Relaxed structures from a DFT study of the aqueous equilibrium [Co(C2H4NO2)(H2O)4]⁺ + C2H4NO2⁻ ⇌ [Co(C2H4NO2)2(H2O)2] + 2 H2O; ligand, in any protonation state: glycinate

They can include metastable forms and fragments. Learned potentials proposed many of the starting structures.

A dissolved species (4 C, 1 Co, 12 H, 2 N and 6 O atoms, quartet), relaxed in B3LYP-D4 in a continuum of water:
25
pbc="F F F"
Co 0.187 0.025 -0.356
N -0.232 -1.825 0.65
C 1.025 -2.324 1.226
C 2.252 -1.832 0.45
O 2.09 -0.822 -0.316
O 3.342 -2.413 0.63
H -0.599 -2.492 -0.033
H -0.946 -1.735 1.374
H 1.129 -1.93 2.249
H 1.057 -3.422 1.294
N -1.69 1.058 -0.321
C -1.579 2.192 0.609
C -0.533 1.943 1.702
O 0.314 1.01 1.495
O -0.544 2.677 2.711
H -2.004 1.379 -1.238
H -2.402 0.401 0.008
H -1.242 3.08 0.052
H -2.539 2.448 1.083
O 1.017 1.75 -1.446
O -0.281 -0.941 -2.253
H 0.402 2.232 -2.021
H 0.346 -1.634 -2.515
H -0.338 -0.344 -3.016
H 1.767 1.517 -2.016

A dissolved species (4 C, 1 Co, 14 H, 2 N and 7 O atoms, quartet), relaxed in B3LYP-D4 in a continuum of water:
28
pbc="F F F"
Co 0.084 -0.118 -0.472
N 0.979 -1.979 -1.044
C 0.117 -3.069 -0.56
C -1.342 -2.627 -0.409
O -1.568 -1.369 -0.372
O -2.221 -3.504 -0.299
H 1.034 -1.997 -2.064
H 1.935 -2.103 -0.706
H 0.159 -3.961 -1.203
H 0.455 -3.373 0.443
N -0.985 1.695 0.018
C -1.191 2.2 1.388
C 0.078 2.646 2.127
O -0.093 3.362 3.139
O 1.215 2.241 1.717
H -1.909 1.526 -0.388
H -0.582 2.443 -0.553
H -1.64 1.397 1.995
H -1.896 3.046 1.4
O -0.328 0.284 -2.584
O 1.804 1.197 -0.646
O 0.688 -0.5 1.586
H -0.489 1.202 -2.854
H -1.076 -0.223 -2.936
H 2.654 0.739 -0.561
H 1.678 1.697 0.21
H 1.088 0.34 1.896
H 1.353 -1.191 1.73

A dissolved species (4 C, 1 Co, 10 H, 2 N and 5 O atoms, quartet), relaxed in B3LYP-D4 in a continuum of water:
22
pbc="F F F"
Co 0.64 0.357 0.163
N -0.705 0.125 -1.448
C -1.182 1.471 -1.816
C -0.186 2.568 -1.422
O 0.713 2.263 -0.557
O -0.315 3.698 -1.925
H -1.49 -0.499 -1.252
H -0.193 -0.298 -2.227
H -1.409 1.559 -2.889
H -2.111 1.682 -1.264
N 0.488 -1.723 0.756
C -0.592 -1.803 1.749
C -0.735 -0.491 2.522
O -0.201 0.549 1.987
O -1.374 -0.476 3.587
H 0.309 -2.36 -0.022
H 1.372 -2.022 1.173
H -0.465 -2.633 2.461
H -1.549 -1.962 1.226
O 2.715 0.093 -0.013
H 3.172 0.689 -0.628
H 3.099 -0.787 -0.157

A dissolved species (4 C, 1 Co, 12 H, 2 N and 6 O atoms, quartet), relaxed in B3LYP-D4 in a continuum of water:
25
pbc="F F F"
Co 0.114 -0.003 -0.437
N -1.544 -1.274 -0.888
C -2.607 -0.974 0.084
C -2.538 0.469 0.598
O -1.443 1.104 0.417
O -3.532 0.935 1.19
H -1.866 -1.078 -1.838
H -1.307 -2.267 -0.867
H -2.478 -1.623 0.965
H -3.615 -1.164 -0.316
N 1.643 1.272 0.349
C 1.747 1 1.792
C 1.349 -0.439 2.139
O 0.679 -1.087 1.263
O 1.67 -0.89 3.256
H 2.53 1.065 -0.115
H 1.461 2.264 0.185
H 1.042 1.655 2.329
H 2.752 1.202 2.192
O -0.044 1.179 -2.271
O 1.414 -1.26 -1.688
H 0.244 2.103 -2.195
H 0.455 0.82 -3.023
H 2.295 -0.882 -1.839
H 1.58 -2.127 -1.285

A dissolved species with 12 outer waters (4 C, 1 Co, 36 H, 2 N and 18 O atoms, quartet), relaxed in B3LYP-D4 in a continuum of water:
61
pbc="F F F"
Co 0.627 0.338 -0.542
N -1.149 -0.579 -1.347
C -2.266 -0.105 -0.518
C -1.988 1.286 0.046
O -0.858 1.804 -0.187
O -2.884 1.849 0.733
H -1.262 -0.263 -2.312
H -1.148 -1.6 -1.381
H -2.4 -0.785 0.337
H -3.224 -0.076 -1.061
N 1.995 1.459 0.679
C 1.562 1.35 2.08
C 0.685 0.126 2.345
O 0.262 -0.53 1.336
O 0.399 -0.152 3.53
H 2.948 1.109 0.565
H 2.001 2.441 0.396
H 0.95 2.227 2.338
H 2.408 1.33 2.784
O 1.32 1.314 -2.332
O 2.003 -1.24 -1.107
H 1.087 2.281 -2.328
H 0.909 0.903 -3.135
H 2.846 -0.82 -1.396
H 2.226 -1.922 -0.417
O 0.758 4.434 0.536
H 1.056 5.325 0.771
H -0.117 4.326 0.986
O 3.919 0.466 -2.07
H 4.327 0.246 -2.92
H 3.074 0.923 -2.296
O -4.026 0.213 2.623
H -4.641 -0.387 2.175
H -3.671 0.792 1.905
O -2.083 -1.274 3.972
H -1.196 -0.884 3.778
H -2.732 -0.737 3.461
O 2.459 -3.151 0.742
H 2.795 -3.969 0.345
H 1.511 -3.334 0.959
O 0.817 -2.508 -3.184
H 1.454 -3.065 -3.656
H 1.327 -2.086 -2.446
O -0.225 -3.167 1.119
H -0.163 -2.189 1.26
H -0.811 -3.498 1.841
O -1.01 -3.85 -1.46
H -0.334 -3.483 -2.068
H -0.702 -3.619 -0.553
O -1.657 4.062 1.838
H -2.141 3.297 1.435
H -2.27 4.81 1.781
O -1.898 -3.858 3.192
H -2.035 -2.917 3.488
H -2.767 -4.156 2.884
O 0.694 3.925 -2.151
H 0.713 4.152 -1.186
H 1.342 4.516 -2.564
O 0.186 -0.089 -4.36
H 0.406 -1.002 -4.052
H 0.594 -0.008 -5.235
